Relaxed structures from a DFT study of the asymmetric 46.4° grain boundary (12 -11 5)/(16 -3 -5) (Σ29) in CsCl-type NiAl

They can include metastable forms and reference structures, such as a clean host or a free molecule. Learned potentials proposed many of the starting structures, and made any amorphous part.

A form of the boundary (183 Al and 183 Ni atoms), relaxed in r2SCAN:
366
Lattice="8.5913 0 -0.0044 -3.8183 16.256 0.0081 -0.5787 4.5485 31.478" pbc="T T T"
Al 4.296 0 0
Ni 3.86 10.997 0.127
Al 1.429 2.86 0.176
Ni 0.953 13.846 0.327
Al 7.127 5.707 0.379
Ni 1.906 0.461 0.483
Al 4.307 8.588 0.473
Al 1.459 11.443 0.642
Ni 7.639 3.306 0.718
Ni 4.737 6.177 0.839
Al -1.425 14.305 0.789
Al 8.108 0.902 1.017
Ni 1.924 9.023 0.985
Ni -0.923 11.896 1.137
Al 5.24 3.756 1.219
Ni 4.755 14.755 1.318
Al 2.357 6.606 1.354
Al -0.461 9.473 1.49
Ni 5.726 1.34 1.562
Al 5.272 12.343 1.643
Ni 2.827 4.192 1.702
Ni -0.028 7.029 1.89
Al 2.372 15.18 1.87
Al 3.352 1.802 2.029
Ni 5.748 9.926 1.979
Ni 2.875 12.764 2.186
Al 0.448 4.637 2.265
Al 6.186 7.497 2.372
Ni -0.012 15.628 2.358
Ni 0.956 2.246 2.523
Al 3.367 10.375 2.482
Al 0.495 13.225 2.732
Ni 6.669 5.102 2.769
Ni 3.803 7.972 2.803
Al -2.393 16.096 2.841
Ni 1.009 10.832 2.973
Al 7.168 2.714 3.079
Ni -1.884 13.726 3.099
Al 4.287 5.561 3.169
Al 1.411 8.392 3.341
Ni 3.812 16.556 3.349
Al -1.388 11.304 3.475
Ni 4.803 3.177 3.599
Al 4.306 14.141 3.647
Ni 1.888 5.991 3.706
Ni -0.973 8.871 3.799
Al 5.243 0.713 3.909
Ni 4.803 11.726 3.992
Al 2.371 3.588 4.066
Ni 2.854 1.16 4.333
Al -0.499 6.422 4.267
Al 5.243 9.294 4.332
Ni 1.928 14.547 4.256
Al 2.404 12.159 4.58
Al -0.455 14.993 4.732
Ni -0.012 4.015 4.787
Ni 5.695 6.841 4.798
Ni 2.873 9.72 4.807
Al 0.467 1.622 4.878
Al 3.303 7.348 5.138
Al 6.246 4.479 5.228
Al 0.506 10.208 5.244
Ni -2.888 15.497 5.208
Ni 0.055 12.578 5.271
Ni 6.714 2.061 5.391
Al -2.308 13.129 5.378
Ni 3.858 4.998 5.464
Ni 0.883 7.794 5.729
Ni -1.916 10.699 5.748
Al 3.321 15.911 5.699
Al 4.3 2.524 5.854
Ni 3.936 13.552 5.969
Al 1.494 5.413 6.092
Al -1.501 8.296 6.095
Al 4.274 11.063 6.327
Ni 0.89 16.319 6.294
Ni 1.847 2.931 6.391
Al -1.465 16.799 6.634
Ni -0.768 5.936 6.721
Ni 4.689 8.623 6.666
Al 1.547 13.946 6.672
Ni 1.858 11.471 6.979
Al 2.294 9.046 7.117
Ni -0.798 14.351 7.14
Ni -3.88 17.229 7.183
Al 5.491 6.198 7.304
Al -0.58 3.554 7.378
Ni -0.13 9.828 7.426
Ni 3.084 6.724 7.462
Ni -2.626 12.486 7.518
Al 6.09 1.396 7.643
Al 3.443 4.356 7.68
Al -3.115 14.836 7.693
Ni 3.101 15.276 8.05
Ni 3.705 1.952 8.071
Al 6.087 10.074 8.054
Al 3.62 12.874 8.176
Al -0.377 12.077 8.263
Ni 5.674 3.737 8.533
Al -0.657 7.819 8.499
Al 1.392 2.129 8.727
Ni 3.641 10.231 8.66
Al 1.199 5.786 8.836
Al -0.64 16.026 9.043
Ni 5.368 7.888 9.072
Ni 7.257 5.673 9.274
Al 1.228 10.05 9.326
Ni 7.535 1.941 9.356
Al 1.235 14.035 9.491
Al 2.994 7.867 9.642
Ni 5.338 11.878 9.668
Ni -1.414 13.824 9.716
Ni -3.207 16.127 9.71
Ni 3.065 3.723 9.777
Al 4.98 1.87 10.048
Ni -1.131 9.842 9.967
Al 4.813 5.631 10.057
Ni 0.584 3.86 10.168
Al 2.996 11.843 10.366
Al 3.015 15.995 10.362
Ni 0.669 7.803 10.513
Al 4.997 9.753 10.65
Ni -1.159 17.754 10.69
Al 6.84 3.759 10.756
Ni 0.608 11.938 10.757
Al 4.914 13.905 10.827
Ni 2.46 5.774 10.976
Al 6.831 7.677 11.029
Ni 0.688 15.866 11.151
Al 0.256 1.661 11.324
Ni 2.612 9.689 11.301
Al -1.705 11.83 11.42
Ni 4.547 3.677 11.642
Al 0.1 5.699 11.584
Ni 4.448 7.594 11.661
Ni 2.496 13.85 11.659
Al -1.753 15.698 11.682
Al 0.222 9.735 11.967
Ni 2.634 17.86 11.958
Al 2.112 3.582 12.091
Ni 6.313 5.624 12.239
Ni 4.523 11.737 12.187
Al 0.123 13.761 12.234
Ni 4.454 15.738 12.39
Al 2.089 7.617 12.49
Ni 6.445 9.647 12.598
Al 0.228 17.775 12.672
Ni -0.29 3.564 12.784
Al 2.081 11.672 12.832
Al 3.963 5.578 12.98
Ni -2.245 13.682 12.984
Ni -0.333 7.583 13.099
Al 2.102 15.731 13.154
Al 4.031 9.565 13.291
Ni -2.159 17.675 13.273
Ni -0.292 11.644 13.438
Al 5.941 3.497 13.52
Ni 1.571 5.482 13.631
Al 3.985 13.642 13.647
Al 5.883 7.521 13.762
Ni -0.314 15.627 13.754
Ni 1.636 9.535 13.972
Al 4.023 17.663 13.972
Ni 3.529 3.438 14.165
Al 5.926 11.547 14.153
Al -0.805 5.456 14.288
Ni 1.591 13.591 14.3
Ni 3.523 7.467 14.505
Al -2.698 15.582 14.458
Al -0.766 9.494 14.635
Ni 1.632 17.62 14.689
Al 1.132 3.352 14.788
Ni 3.548 11.489 14.8
Ni 5.414 5.412 15.02
Al -0.786 13.516 14.972
Al 1.13 7.413 15.147
Ni 3.529 15.543 15.178
Ni 5.432 9.418 15.327
Al -0.774 17.539 15.302
Ni 7.348 3.33 15.494
Al 1.139 11.444 15.479
Al 3.036 5.337 15.66
Ni 5.432 13.457 15.7
Ni -1.254 7.359 15.776
Al 1.143 15.48 15.816
Al 3.039 9.373 15.997
Ni -3.17 17.486 15.982
Ni -1.254 11.398 16.149
Al 4.952 3.277 16.174
Ni 0.649 5.273 16.298
Al 3.049 13.404 16.329
Al 4.964 7.301 16.504
Ni -1.236 15.404 16.456
Ni 0.63 9.327 16.676
Al 3.046 17.465 16.688
Ni 2.547 3.196 16.787
Al 4.945 11.323 16.841
Al 6.876 5.234 17.018
Ni 0.655 13.349 16.971
Ni 2.588 7.225 17.176
Al 4.983 15.36 17.188
Al -1.747 9.269 17.323
Ni 0.649 17.379 17.311
Al 0.155 3.153 17.504
Ni 2.543 11.281 17.504
Ni 4.493 5.189 17.722
Al -1.705 13.295 17.714
Al 0.193 7.174 17.829
Ni 2.607 15.334 17.845
Ni 4.47 9.172 18.037
Al -1.763 17.319 17.956
Ni 6.337 3.141 18.203
Al 0.147 11.252 18.185
Al 2.076 5.086 18.322
Ni 4.511 13.233 18.377
Ni 6.423 7.134 18.492
Al 0.215 15.239 18.496
Al 2.097 9.144 18.644
Ni 4.468 17.253 18.692
Al 3.951 3.041 18.804
Ni -2.267 11.169 18.878
Al 2.089 13.199 18.986
Ni -0.276 5.078 19.086
Al 4.056 7.055 19.242
Ni -2.135 15.192 19.237
Ni -0.345 9.079 19.289
Al 2.066 17.235 19.385
Ni 1.545 2.956 19.518
Al 3.956 11.081 19.509
Al 5.931 5.118 19.794
Ni 1.682 6.967 19.817
Ni -0.27 13.222 19.815
Ni -0.369 17.139 19.834
Al 4.078 15.117 19.892
Al 5.883 8.986 20.056
Ni 1.566 11.127 20.175
Al 3.922 19.155 20.152
Ni 3.49 4.951 20.325
Al -2.653 13.139 20.447
Ni 1.718 15.043 20.5
Al -0.736 6.911 20.649
Ni 3.57 8.879 20.719
Al -2.662 17.058 20.72
Ni 5.337 3.062 20.786
Al -0.819 11.063 20.826
Ni 3.51 13.013 20.963
Al 1.163 4.821 21.114
Al 1.182 8.974 21.11
Ni 3.594 16.956 21.308
Al -0.634 15.186 21.419
Al -0.802 18.946 21.428
Ni 5.309 10.974 21.509
Ni 1.114 17.093 21.699
Ni 7.385 4.689 21.766
Ni 5.592 6.992 21.76
Ni -1.16 8.938 21.808
Al 1.184 12.949 21.834
Al 2.943 6.781 21.985
Al 2.95 10.767 22.149
Ni -3.356 18.875 22.12
Ni -3.079 15.143 22.202
Al 4.818 4.791 22.433
Ni -1.19 12.929 22.404
Al 2.979 15.031 22.639
Al 2.787 18.687 22.749
Ni 0.537 10.585 22.816
Ni -1.496 17.079 22.943
Al 4.835 12.998 22.977
Al 4.555 8.74 23.213
Al 0.558 7.942 23.3
Ni 1.077 5.54 23.426
Al -1.908 10.742 23.422
Ni 0.473 18.864 23.405
Al 7.293 5.981 23.783
Al 0.735 16.46 23.796
Al -1.912 19.42 23.833
Ni 6.804 8.33 23.958
Ni 1.094 14.093 24.014
Ni 4.308 10.988 24.05
Al 4.759 17.262 24.098
Al -1.313 14.619 24.172
Ni 8.058 3.587 24.293
Ni 4.976 6.465 24.336
Al 1.884 11.77 24.359
Ni 2.32 9.346 24.497
Al 5.643 4.017 24.842
Al 2.631 6.87 24.804
Ni -0.511 12.194 24.81
Ni 4.946 14.88 24.755
Al -0.096 9.753 25.149
Ni 2.331 17.886 25.085
Ni 3.288 4.498 25.182
Al 5.679 12.52 25.381
Al 2.684 15.403 25.384
Ni 0.242 7.264 25.507
Al -0.122 18.293 25.622
Ni 6.094 10.117 25.728
Ni 3.296 13.022 25.746
Al 0.857 4.905 25.777
Ni 0.32 15.818 26.012
Al 6.486 7.688 26.098
Ni -2.536 18.755 26.085
Ni 4.123 8.238 26.205
Al 3.672 10.608 26.232
Al -2.068 16.337 26.248
Ni 7.066 5.319 26.268
Al 0.875 13.468 26.338
Al 3.712 19.194 26.598
Al 4.633 5.824 26.744
Ni 1.305 11.096 26.669
Ni -1.517 13.976 26.678
Ni 4.19 16.801 26.689
Al 1.774 8.658 26.896
Al -1.065 11.522 27.144
Ni 1.324 19.656 27.143
Ni 2.25 6.269 27.22
Al 4.678 14.394 27.209
Al 1.807 17.228 27.41
Ni -0.625 9.09 27.484
Al -1.065 20.104 27.567
Ni 5.151 11.945 27.677
Al -0.128 6.676 27.829
Ni 2.29 14.825 27.77
Ni -0.625 17.64 27.877
Al 5.566 9.512 28.001
Ni 0.366 4.26 28.127
Al 2.767 12.424 28.135
Al -0.109 15.255 28.307
Ni 6.063 7.09 28.377
Al -2.99 18.102 28.397
Ni 3.169 9.984 28.503
Al 6.571 4.721 28.635
Al 3.683 7.592 28.744
Ni 0.375 12.844 28.673
Ni -2.491 15.714 28.707
Al 0.811 10.441 28.994
Ni 3.222 18.571 28.953
Ni 4.19 5.188 29.118
Al -2.008 13.32 29.104
Al 3.73 16.179 29.211
Ni 1.303 8.052 29.29
Al 0.826 19.015 29.447
Ni -1.569 10.89 29.497
Al 1.806 5.636 29.606
Ni 4.206 13.787 29.586
Al -1.094 8.474 29.833
Ni 1.351 16.624 29.774
Ni -1.547 19.477 29.914
Al 4.639 11.343 29.986
Al 1.821 14.21 30.122
Ni -0.577 6.062 30.158
Ni 5.101 8.921 30.339
Al -1.062 17.061 30.257
Ni 2.254 11.793 30.491
Al -3.929 19.915 30.459
Ni -0.559 14.639 30.637
Al 5.603 6.512 30.687
Al 2.719 9.373 30.834
Ni -3.46 17.511 30.758
Al -0.129 12.228 31.003
Ni 2.272 20.355 30.992
Ni 3.225 6.971 31.149
Al -2.949 15.109 31.097
Ni 0.318 9.819 31.349
Al 2.749 17.956 31.3
Ni -2.488 12.676 31.478

A form of the boundary (184 Al and 184 Ni atoms), relaxed in r2SCAN:
368
Lattice="8.5913 0 -0.0026 -3.8183 16.256 0.0089 2.9886 3.315 31.6034" pbc="T T T"
Ni 4.296 0 0
Al 3.851 10.994 0.111
Ni 1.359 2.864 0.229
Al 0.999 13.849 0.276
Ni 7.126 5.703 0.426
Al 1.904 0.457 0.539
Ni 4.283 8.57 0.475
Ni 1.474 11.431 0.648
Al 7.569 3.288 0.739
Ni -1.382 14.308 0.794
Al 4.753 6.163 0.859
Ni 8.075 0.891 1.038
Al 1.921 9.021 1.02
Al -0.912 11.889 1.122
Ni 5.187 3.724 1.264
Al 4.815 14.77 1.311
Ni 2.373 6.606 1.358
Ni -0.44 9.468 1.51
Al 5.683 1.323 1.598
Ni 5.29 12.374 1.585
Al 2.808 4.183 1.743
Ni 2.423 15.19 1.8
Al 0.003 7.075 1.874
Al 5.784 9.967 1.878
Ni 3.309 1.798 2.105
Al 2.892 12.789 2.118
Ni 0.419 4.659 2.219
Ni 6.231 7.555 2.351
Ni 3.404 10.392 2.443
Al 0.026 15.66 2.365
Al 0.917 2.242 2.553
Ni 0.502 13.227 2.628
Al 6.613 5.08 2.742
Al 3.807 7.964 2.836
Ni -2.36 16.13 2.913
Al 0.995 10.811 2.996
Ni 7.102 2.663 3.089
Al -1.874 13.684 3.144
Ni 4.23 5.541 3.188
Al 3.785 16.539 3.411
Ni 1.428 8.383 3.463
Ni -1.386 11.251 3.515
Al 4.718 3.104 3.639
Ni 4.313 14.137 3.609
Al 1.86 5.963 3.734
Al -0.917 8.864 3.949
Al 4.812 11.756 3.932
Ni 5.336 9.422 4.105
Al 1.921 14.579 4.133
Ni 5.215 0.703 4.152
Ni 2.304 3.521 4.182
Ni -0.495 6.404 4.184
Al 2.877 1.158 4.549
Al -0.096 4.018 4.544
Ni 2.407 12.185 4.485
Al 5.701 6.901 4.619
Ni -0.455 15.006 4.66
Al 2.971 9.804 4.771
Ni 0.475 1.661 4.867
Al 0.023 12.601 4.974
Ni 6.098 4.489 5.125
Ni 3.256 7.338 5.18
Al -2.873 15.482 5.19
Ni 0.652 10.232 5.397
Ni 6.172 13.048 5.444
Al 6.707 2.093 5.496
Al 3.711 4.953 5.499
Ni 3.255 15.866 5.762
Al 0.826 7.766 5.864
Al 3.821 13.503 5.918
Ni 4.419 2.575 6.063
Ni 1.268 5.273 6.063
Al -1.681 10.701 6.081
Al 5.001 8.818 6.266
Ni 4.498 11.171 6.308
Ni 1.385 14.029 6.395
Al 7.44 5.851 6.493
Al 2.096 2.798 6.691
Al 0.781 16.479 6.83
Ni 8.284 3.389 6.881
Ni 5.039 6.472 6.908
Al 2.213 11.554 6.906
Al -1.067 14.36 6.898
Ni 2.702 9.145 7.025
Al 8.66 0.979 7.1
Ni 0.038 12.112 7.367
Ni 5.104 14.772 7.418
Al 2.635 6.582 7.512
Ni 6.949 8.266 7.573
Al 0.374 9.722 7.747
Al 4.518 4.306 7.9
Ni 6.325 12.458 7.865
Ni -1.584 16.494 8.024
Al 2.764 14.897 8.101
Ni 0.256 6.544 8.187
Al 6.403 2.241 8.283
Ni 1.901 4.374 8.523
Al 4.18 12.479 8.53
Ni 3.872 2.118 8.639
Al 4.391 8.261 8.571
Ni 0.328 14.592 8.726
Al 6.345 6.315 8.898
Al 6.272 10.287 8.908
Al 8.142 4.269 9.149
Ni 1.941 8.321 9.166
Ni 1.882 12.54 9.179
Ni 4.422 16.453 9.163
Al -2.28 14.485 9.411
Al 1.403 2.079 9.527
Ni 3.961 6.109 9.501
Ni 3.723 10.303 9.624
Ni 1.953 16.529 9.619
Al -0.436 8.268 9.736
Al -0.503 12.33 9.734
Ni 5.787 4.147 9.966
Ni 3.916 14.267 10.148
Al 1.561 6.166 10.172
Al -0.4 16.414 10.177
Ni 7.611 2.181 10.448
Ni 5.845 8.263 10.418
Al 1.402 10.314 10.369
Al 3.357 3.996 10.495
Ni 5.74 12.209 10.458
Ni 7.771 6.114 10.819
Al 1.536 14.343 10.769
Al 3.433 8.15 11.034
Ni 5.885 16.293 11.041
Al 5.241 2.073 11.06
Ni -0.983 10.225 11.13
Ni 0.987 3.991 11.165
Al 3.334 12.186 11.206
Ni -0.85 14.246 11.367
Al 5.361 6.078 11.493
Al 3.442 16.26 11.553
Ni 1.059 8.129 11.658
Al 5.232 10.17 11.733
Ni 2.857 1.977 11.753
Ni 0.916 12.178 11.839
Al 7.215 4.008 11.961
Ni 2.987 5.97 12.125
Al 5.336 14.151 12.085
Al 7.268 8.061 12.345
Ni 1.036 16.222 12.262
Al 9.099 1.942 12.435
Ni 2.863 10.093 12.435
Ni 4.796 3.939 12.579
Al 7.164 12.124 12.556
Al 0.592 5.949 12.794
Ni 2.942 14.114 12.753
Ni 4.895 8.018 12.987
Al -1.344 16.119 12.963
Ni 6.706 1.879 13.108
Al 0.505 10.047 13.109
Ni 4.784 12.043 13.235
Al 2.424 3.875 13.258
Al 0.532 14.062 13.418
Ni 6.799 5.92 13.475
Al 2.495 7.933 13.64
Ni 4.847 16.065 13.625
Al 4.331 1.836 13.783
Ni 6.708 9.997 13.784
Al 2.397 11.991 13.919
Ni 8.639 3.843 13.961
Al 4.396 5.858 14.136
Ni 6.729 13.991 14.111
Ni 0.131 7.881 14.292
Al 2.454 16.012 14.281
Ni 1.944 1.776 14.479
Al 4.334 9.923 14.457
Al 6.251 3.791 14.627
Ni 0 11.94 14.594
Ni 2.012 5.795 14.792
Al 4.333 13.936 14.782
Ni 0.073 15.955 14.949
Al 6.316 7.832 14.989
Al 8.159 1.72 15.128
Ni 1.95 9.852 15.132
Ni 3.859 3.739 15.295
Al 6.212 11.879 15.285
Ni 1.94 13.886 15.439
Al 8.201 5.755 15.48
Ni 3.94 7.771 15.629
Al 6.27 15.899 15.633
Ni 5.785 1.665 15.801
Al 8.172 9.793 15.799
Al 1.482 3.687 15.97
Ni 3.812 11.815 15.974
Al -0.45 13.831 16.123
Ni 5.811 5.7 16.164
Al 1.539 7.707 16.317
Ni 3.893 15.847 16.308
Ni 5.801 9.734 16.471
Al -0.407 17.866 16.475
Al 1.435 11.754 16.614
Ni 7.678 3.631 16.654
Al 3.419 5.65 16.821
Ni 5.74 13.791 16.81
Ni 7.752 7.646 17.009
Al 1.5 15.795 16.976
Al 3.418 9.663 17.145
Ni 5.808 17.81 17.124
Al 5.298 3.574 17.322
Ni 7.62 11.705 17.311
Ni 1.023 5.595 17.491
Al 3.355 13.728 17.467
Ni -0.888 15.743 17.641
Al 5.355 7.595 17.684
Ni 1.044 9.589 17.819
Al 3.421 17.75 17.819
Ni 2.905 3.521 17.978
Al 5.257 11.653 17.962
Ni 0.953 13.666 18.128
Al 7.22 5.524 18.185
Al 5.328 15.711 18.344
Ni 2.968 7.543 18.367
Al 7.247 9.539 18.493
Ni 1.046 17.707 18.494
Al 9.095 3.467 18.64
Ni 2.857 11.568 18.616
Ni 4.81 5.472 18.85
Al 7.16 13.637 18.809
Al 0.587 7.462 19.047
Ni 2.956 15.647 19.024
Ni 4.889 9.493 19.167
Al -1.347 17.644 19.168
Ni 6.716 3.364 19.34
Al 0.484 11.525 19.258
Al 2.416 5.435 19.518
Ni 4.764 13.616 19.478
Al 0.537 15.578 19.641
Ni 6.836 7.408 19.764
Ni 4.895 17.609 19.85
Al 2.52 9.416 19.87
Ni 6.693 11.457 19.944
Al 4.31 3.326 20.05
Al 2.391 13.508 20.109
Ni 8.602 5.34 20.236
Al 4.418 7.4 20.396
Ni 6.765 15.595 20.438
Ni 8.734 9.361 20.473
Al 2.511 17.513 20.543
Ni 1.867 3.293 20.562
Al 4.319 11.436 20.568
Al 6.216 5.243 20.834
Ni -0.019 13.472 20.784
Ni 2.012 7.377 21.145
Al 4.395 15.59 21.108
Al 6.35 9.272 21.234
Ni 1.907 11.323 21.185
Ni 0.141 17.405 21.155
Al 8.152 3.172 21.426
Al 6.191 13.42 21.431
Ni 3.836 5.319 21.455
Ni 1.965 15.439 21.637
Al 8.255 7.256 21.869
Al 8.188 11.318 21.867
Ni 5.799 3.057 21.983
Ni 4.029 9.283 21.978
Ni 3.791 13.477 22.101
Al 6.349 17.507 22.076
Al 10.032 5.101 22.192
Ni 3.33 3.133 22.44
Ni 5.869 7.046 22.423
Ni 5.811 11.265 22.437
Al -0.391 15.317 22.453
Al 1.479 9.299 22.694
Al 1.407 13.271 22.705
Ni 7.424 4.994 22.876
Al 3.361 11.325 23.032
Ni 3.88 17.468 22.964
Al 3.572 7.107 23.073
Ni 5.851 15.212 23.08
Al 1.349 17.345 23.32
Ni 7.496 13.042 23.415
Al 4.988 4.689 23.502
Ni 9.336 3.092 23.578
Ni 1.427 7.128 23.738
Al 3.234 15.28 23.703
Al 7.378 9.864 23.855
Ni 0.803 11.32 24.03
Al 5.117 13.004 24.091
Ni 2.648 4.814 24.185
Ni 7.713 7.474 24.236
Al -0.908 18.607 24.502
Ni 5.05 10.441 24.578
Al 8.819 5.226 24.705
Al 5.539 8.032 24.697
Ni 2.713 13.114 24.695
Ni -0.532 16.197 24.722
Al 6.971 3.107 24.773
Al 5.656 16.788 24.911
Al 0.312 13.735 25.11
Ni 6.367 5.557 25.207
Ni 3.254 8.415 25.295
Al 2.751 10.768 25.337
Al 9.433 8.885 25.522
Ni 6.484 14.313 25.54
Ni 3.333 17.011 25.54
Al 3.931 6.083 25.684
Al 6.926 11.82 25.739
Ni 4.497 3.72 25.84
Al 4.041 14.633 26.104
Al 1.045 17.493 26.107
Ni 10.171 6.538 26.157
Ni 7.1 9.354 26.206
Al 10.625 4.104 26.413
Ni 4.496 12.248 26.423
Ni 1.654 15.097 26.478
Al 7.729 6.985 26.629
Ni 7.277 17.925 26.736
Al 4.781 9.782 26.831
Ni 8.207 4.58 26.943
Al 2.051 12.685 26.983
Ni 5.345 7.401 27.118
Al 7.848 15.568 27.059
Al 4.875 18.428 27.054
Ni 8.246 13.182 27.419
Ni 5.448 16.065 27.421
Al 5.831 5.007 27.47
Ni 2.416 10.164 27.498
Ni 2.537 18.883 27.45
Al 2.94 7.83 27.67
Al 8.669 10.722 27.654
Al 5.892 13.623 27.869
Ni 3.439 5.449 27.994
Al 3.033 16.482 27.963
Ni 9.138 8.335 28.088
Ni 6.324 11.203 28.14
Al 3.967 3.047 28.192
Ni 3.522 14.045 28.415
Al 9.626 5.902 28.459
Ni 0.649 16.923 28.514
Al 6.757 8.775 28.606
Ni 10.112 3.456 28.689
Al 3.945 11.622 28.767
Al 1.139 14.506 28.861
Ni 7.25 6.359 28.975
Al 6.834 17.344 29.05
Al 7.726 3.926 29.238
Ni 4.348 9.194 29.159
Ni 1.521 12.031 29.252
Ni 7.333 14.927 29.384
Al 4.86 6.797 29.485
Ni 4.443 17.788 29.498
Al 1.968 9.619 29.725
Al 7.749 12.511 29.729
Ni 5.328 4.396 29.803
Al 4.944 15.403 29.859
Ni 2.462 7.212 30.017
Al 2.068 18.263 30.005
Ni 8.192 10.118 30.093
Ni 5.379 12.98 30.244
Al 2.937 4.816 30.292
Ni 2.564 15.862 30.339
Al 8.664 7.697 30.481
Al 5.831 10.565 30.583
Ni -0.323 18.695 30.565
Al 2.999 13.423 30.743
Ni 9.134 5.278 30.808
Al 0.182 16.298 30.864
Ni 6.278 8.155 30.955
Ni 3.469 11.016 31.128
Al 5.848 19.129 31.063
Ni 0.626 13.883 31.176
Al 6.752 5.737 31.327
Ni 6.393 16.722 31.374
Al 3.901 8.592 31.492
Al 1.079 11.443 31.603
